Relaxed surfaces of BaTcO3 (P63/mmc)

Miller indices refer to the conventional cell with roughly a = 5.8 Å, c = 14.1 Å. A slab's termination, or an adsorbate's site, needn't be the most stable one. Unless it was free, the lattice is the bulk crystal's, which may come from another functional.

A (10-11) slab (18 Ba, 54 O and 18 Tc atoms, net moment 1 μB), relaxed in r2SCAN with the first 33 atoms held:
90
Lattice="5.7732 0 0 2.8866 14.9535 0 0 0 29.5847" pbc="T T F"
O 5.773 13.8 12.194
Ba 2.887 13.948 12.261
Tc 2.887 4.969 12.612
Ba 5.773 10.944 12.963
O 2.887 11.092 13.03
Ba 5.773 3.189 13.749
O 1.538 0.795 13.841
O 4.236 0.795 13.841
O 2.887 3.345 13.79
O 1.455 5.764 13.771
O 4.319 5.764 13.771
Ba 2.887 8.29 13.79
O 5.773 8.253 13.893
Tc 5.773 14.269 14.143
O 4.319 12.958 14.569
O 7.228 12.958 14.569
Tc 5.773 6.514 14.928
Tc 2.887 1.753 15.008
Tc 2.887 11.61 14.968
O 4.319 10.263 15.367
O 7.228 10.263 15.367
Tc 5.773 8.951 15.793
O 2.887 0.014 16.043
O 5.773 4.922 16.145
O 4.424 7.472 16.095
O 7.122 7.472 16.095
Ba 2.887 14.931 16.146
O 1.432 2.503 16.165
O 4.341 2.503 16.165
Ba 2.887 5.078 16.187
O 2.887 12.128 16.906
Ba 5.773 12.276 16.973
Tc 5.773 3.298 17.324
O 5.773 12.475 8.409
Ba 2.887 12.614 8.441
Tc 5.773 6.595 8.456
O 1.566 7.464 8.803
O 4.207 7.464 8.803
O 5.773 4.813 8.912
Ba 2.887 4.587 9.11
O 2.887 10.019 9.133
O 1.372 2.39 9.219
O 4.401 2.39 9.219
Ba 5.773 10.018 9.183
Tc 5.773 0.982 9.559
O 4.28 14.541 9.753
O 7.266 14.541 9.753
Tc 2.887 8.216 10.106
Tc 5.773 13.258 10.18
Tc 5.773 3.361 10.279
O 4.329 11.923 10.681
O 7.217 11.923 10.681
Tc 2.887 10.598 11.096
O 2.887 6.583 11.303
O 4.254 9.123 11.317
O 7.292 9.123 11.317
Ba 2.887 1.564 11.429
O 5.773 1.619 11.376
O 1.456 4.187 11.418
O 4.317 4.187 11.418
Ba 5.773 6.773 11.662
Ba 2.887 9.314 17.676
O 5.773 9.373 17.726
Ba 2.887 1.56 18.543
O 1.415 4.129 18.457
O 4.358 4.129 18.457
O 2.887 6.707 18.545
O 4.213 14.054 18.534
O 7.333 14.054 18.534
O 5.773 1.706 18.556
Ba 5.773 6.675 18.598
Tc 2.887 12.594 18.838
O 4.331 11.267 19.245
O 7.215 11.267 19.245
Tc 2.887 4.843 19.662
Tc 5.773 0.116 19.834
Tc 5.773 9.963 19.783
O 4.285 8.658 20.204
O 7.262 8.658 20.204
Tc 2.887 7.243 20.378
O 1.407 0.748 20.745
O 4.366 0.748 20.745
O 2.887 3.335 20.679
O 1.528 5.802 20.721
O 4.245 5.802 20.721
Ba 5.773 3.431 20.842
O 2.887 13.231 20.775
Ba 5.773 13.363 20.755
Ba 2.887 10.6 21.48
O 5.773 10.762 21.523

A (11-23) slab (30 Ba, 90 O and 30 Tc atoms, net moment 4 μB), relaxed in r2SCAN with the first 63 atoms held:
150
Lattice="9.9994 0 0 4.9997 16.5409 0 0 0 29.3663" pbc="T T F"
Tc 8.333 6.393 12.162
Tc 9.999 12.007 12.224
Tc 6.666 1.081 12.286
Ba 3.333 1.875 12.774
O 4.173 4.711 12.809
O 9.173 4.699 12.828
Ba 5 7.494 12.839
O 9.891 7.494 12.839
O 9.173 10.289 12.849
O 8.346 12.976 12.819
O 12.445 15.814 12.758
O 8.346 2.013 12.858
O 4.173 10.277 12.868
Ba 13.333 13.113 12.903
O 7.445 15.715 12.919
Tc 6.666 13.908 13.391
Tc 9.999 2.981 13.453
Tc 8.333 8.596 13.515
O 1.654 3.949 14.048
O 7.554 6.788 13.988
Ba 11.666 9.39 14.003
O 10.826 12.226 14.039
O 0.827 1.263 14.079
O 5.827 1.251 14.098
Ba 6.666 4.087 14.133
O 2.554 6.689 14.149
O 6.653 9.528 14.088
O 5.827 12.214 14.058
O 5.109 15.009 14.068
Ba 9.999 15.009 14.068
Tc 3.333 4.881 14.621
Tc 5 10.496 14.683
Tc 6.666 16.11 14.745
Ba 8.333 0.364 15.233
O 7.445 14.303 15.218
O 3.346 0.502 15.318
O 4.173 3.188 15.288
O 9.173 3.2 15.269
O 4.891 5.983 15.298
Ba 9.999 5.983 15.298
O 4.173 8.778 15.308
O 9.173 8.766 15.327
O 13.346 11.464 15.278
Ba 8.333 11.602 15.363
O 12.445 14.204 15.378
Tc 5 1.47 15.913
Tc 11.666 12.396 15.851
Tc 3.333 7.084 15.975
O 2.554 5.277 16.447
O 6.653 2.438 16.508
Ba 6.666 7.879 16.463
O 11.653 8.016 16.547
O 5.827 10.715 16.498
O 10.826 10.703 16.517
Ba 5 13.498 16.528
O 10.108 13.498 16.528
O 10.826 16.293 16.538
Ba 1.667 2.576 16.592
O 7.554 5.178 16.608
O 5.827 16.281 16.557
Tc 8.333 3.37 17.081
Tc 9.999 8.985 17.143
Tc 11.666 14.599 17.204
O 5.381 16.448 6.581
Tc 1.003 0.261 8.102
O 2.352 1.618 8.08
O 2.556 7.388 8.285
Ba 5.032 1.495 9.16
O 10.103 1.555 9.197
O 5.817 15.269 9.211
O 10.53 15.282 9.227
O 5.979 4.213 9.283
O 12.34 9.899 9.288
Ba 11.498 12.466 9.25
Ba 6.515 6.812 9.353
Tc 3.324 7.99 9.674
Tc 1.822 2.354 9.893
Tc 4.837 13.655 9.938
O 13.106 14.488 10.052
O 4.902 9.072 10.156
O 3.364 3.464 10.318
O 7.359 0.769 10.413
Ba 8.284 3.446 10.381
O 9.069 6.166 10.36
O 9.234 11.669 10.42
O 4.106 11.903 10.393
O 2.441 0.741 10.539
O 4.235 6.295 10.452
Ba 10.058 9.007 10.479
Ba 8.336 14.697 10.519
Tc 11.579 15.477 10.823
Tc 4.999 4.459 10.947
Tc 3.323 10.142 10.964
O 2.515 8.283 11.443
O 5.998 13.619 11.52
O 5.076 0.029 11.626
Ba 9.909 0.044 11.614
O 5.813 2.767 11.629
O 10.843 2.87 11.561
O 6.628 5.457 11.633
O 7.555 8.223 11.625
Ba 6.675 10.905 11.577
O 10.813 13.736 11.572
Ba 1.717 5.597 11.702
O 11.68 11.057 11.681
O 9.168 1.651 17.7
O 4.177 1.761 17.719
Ba 5.093 4.385 17.725
O 9.933 4.414 17.741
O 8.311 9.933 17.728
O 12.418 12.772 17.743
Ba 8.272 15.516 17.654
O 9.191 7.256 17.773
O 3.998 7.427 17.821
Ba 3.309 10.104 17.795
O 7.43 12.678 17.82
O 13.341 15.493 17.817
Tc 6.626 10.847 18.373
Tc 5.002 16.536 18.433
Tc 8.426 5.507 18.533
O 1.623 1.013 18.935
O 7.639 3.685 18.945
Ba 11.635 6.371 18.853
Ba 9.93 11.966 18.857
Ba 6.67 1.136 19.038
O 5.871 9.132 18.991
O 10.762 9.301 18.951
O 10.786 14.702 19.029
O 5.113 12.018 19.058
O 5.846 14.766 19.08
O 2.471 3.77 19.187
O 6.906 6.546 19.253
Tc 5.148 7.318 19.39
Tc 3.29 1.89 19.627
Tc 6.774 13.075 19.601
O 4.206 0.171 20.052
O 9.032 0.276 20.091
O 4.269 5.72 20.055
O 9.446 5.777 20.124
Ba 8.5 8.485 20.11
O 7.561 11.265 20.087
Ba 13.385 14.277 20.175
O 4.913 2.903 20.326
Ba 10.05 2.882 20.3
O 8.337 13.925 20.417
Tc 9.809 15.064 20.715
Tc 3.475 4.089 20.811
O 2.512 2.363 21.319
O 11.114 14.695 21.817
O 2.839 4.77 22.24

A (20-21) slab (30 Ba, 90 O and 30 Tc atoms, net moment 1.1 μB), relaxed in r2SCAN with the first 77 atoms held:
150
Lattice="5.7732 0 0 2.8866 28.6258 0 0 0 30.5344" pbc="T T F"
Tc 2.887 13.003 12.154
Ba 5.773 4.496 12.337
O 2.887 4.657 12.353
O 4.319 18.967 12.372
O 7.228 18.967 12.372
O 5.773 16.491 12.662
Ba 5.773 25.892 12.748
O 1.538 2.15 12.823
O 4.236 2.15 12.823
O 1.455 11.74 12.77
O 4.319 11.74 12.77
Ba 2.887 16.472 12.769
O 2.887 26.049 12.789
Tc 5.773 7.97 12.954
Tc 2.887 0.741 13.364
Tc 5.773 10.516 13.405
Tc 2.887 19.941 13.385
Tc 2.887 3.287 13.816
O 1.349 9.107 13.946
O 4.424 9.107 13.946
O 2.887 13.833 13.981
Ba 5.773 13.99 14.022
Ba 2.887 23.41 14
O 4.319 28.143 14
O 7.228 28.143 14
O 5.773 23.391 14.107
O 5.773 6.6 14.416
Ba 2.887 6.761 14.432
O 4.319 20.916 14.397
O 7.228 20.916 14.397
Tc 2.887 26.879 14.615
O 1.432 4.217 14.833
O 4.341 4.217 14.833
Ba 5.773 18.372 14.799
O 2.887 18.533 14.814
O 2.887 1.742 15.124
Ba 5.773 1.723 15.231
Ba 2.887 11.143 15.209
O 4.319 25.616 15.231
O 7.228 25.616 15.231
O 5.773 11.3 15.25
O 4.236 16.026 15.284
O 7.311 16.026 15.284
Tc 5.773 21.846 15.415
Tc 5.773 5.192 15.846
Tc 2.887 14.617 15.825
Tc 5.773 24.392 15.867
Tc 2.887 17.163 16.277
O 4.424 22.983 16.408
O 7.122 22.983 16.408
O 2.887 27.71 16.442
Ba 5.773 8.661 16.461
O 1.432 13.393 16.461
O 4.341 13.393 16.461
Ba 5.773 27.867 16.483
O 2.887 8.642 16.569
O 1.432 6.166 16.859
O 4.341 6.166 16.859
O 5.773 20.476 16.878
Ba 2.887 20.637 16.893
Tc 5.773 12.13 17.077
Ba 2.887 3.622 17.26
O 5.773 3.784 17.276
O 4.341 18.093 17.295
O 7.205 18.093 17.295
O 2.887 15.618 17.585
O 1.349 1.276 17.746
O 4.424 1.276 17.746
O 1.432 10.866 17.692
O 4.341 10.866 17.692
Ba 5.773 15.599 17.692
Ba 2.887 25.019 17.671
O 5.773 25.176 17.711
Tc 2.887 7.097 17.877
Tc 2.887 9.643 18.328
Tc 5.773 19.068 18.307
Tc 2.887 28.493 18.287
O 1.275 3.032 8.05
O 4.498 3.032 8.05
Tc 5.773 1.619 8.578
Tc 5.773 4.178 9.014
O 1.463 0.397 9.134
O 4.311 0.397 9.134
Ba 5.773 24.14 9.212
O 2.887 24.252 9.192
O 4.308 21.875 9.628
O 7.239 21.875 9.628
Tc 5.773 27.855 9.808
Ba 2.886 19.21 9.91
O 1.465 5.148 9.958
O 4.308 5.148 9.958
O 5.773 19.343 10.015
Ba 2.887 2.655 10.064
O 5.773 2.651 10.235
O 4.4 26.505 10.274
O 7.146 26.505 10.274
O 4.43 16.878 10.448
O 7.116 16.878 10.449
Tc 2.887 22.648 10.402
Tc 2.887 25.329 10.859
Tc 2.887 5.963 11.005
Tc 5.773 15.464 11.044
Tc 5.773 18.037 11.271
Ba 5.773 0.032 11.547
O 1.46 14.214 11.525
O 4.313 14.213 11.525
O 4.201 23.92 11.451
O 7.345 23.92 11.451
O 5.773 28.563 11.558
Ba 2.887 9.5 11.704
O 5.773 9.494 11.687
O 2.887 21.319 11.94
Ba 5.773 21.436 11.923
O 1.512 7.058 11.99
O 4.261 7.058 11.991
Tc 5.773 2.375 18.811
O 1.488 8.249 18.846
O 4.285 8.249 18.846
Ba 2.887 12.936 18.805
O 5.773 12.962 18.898
Ba 5.773 22.544 18.856
O 4.334 27.275 18.928
O 7.213 27.275 18.928
O 2.887 22.534 19.036
Ba 5.773 6.027 19.21
O 4.346 20.076 19.326
O 7.2 20.076 19.326
O 2.887 5.834 19.436
Tc 5.773 26.002 19.55
O 5.773 17.66 19.718
Ba 2.887 17.764 19.666
Ba 5.773 10.342 19.927
O 1.3 3.343 19.993
O 4.473 3.343 19.993
O 2.887 10.63 20.006
Ba 2.887 0.666 20.086
O 5.773 0.805 20.092
O 4.35 24.733 20.168
O 7.196 24.733 20.168
Tc 2.887 4.203 20.301
Tc 2.887 21.008 20.407
Tc 2.887 23.476 20.853
Ba 2.887 26.785 21.311
O 5.773 26.894 21.334
O 4.291 22.108 21.393
O 7.255 22.108 21.393
O 2.887 19.479 21.613
Ba 5.773 19.809 21.607
Ba 5.773 24.144 22.398
O 2.887 24.49 22.518
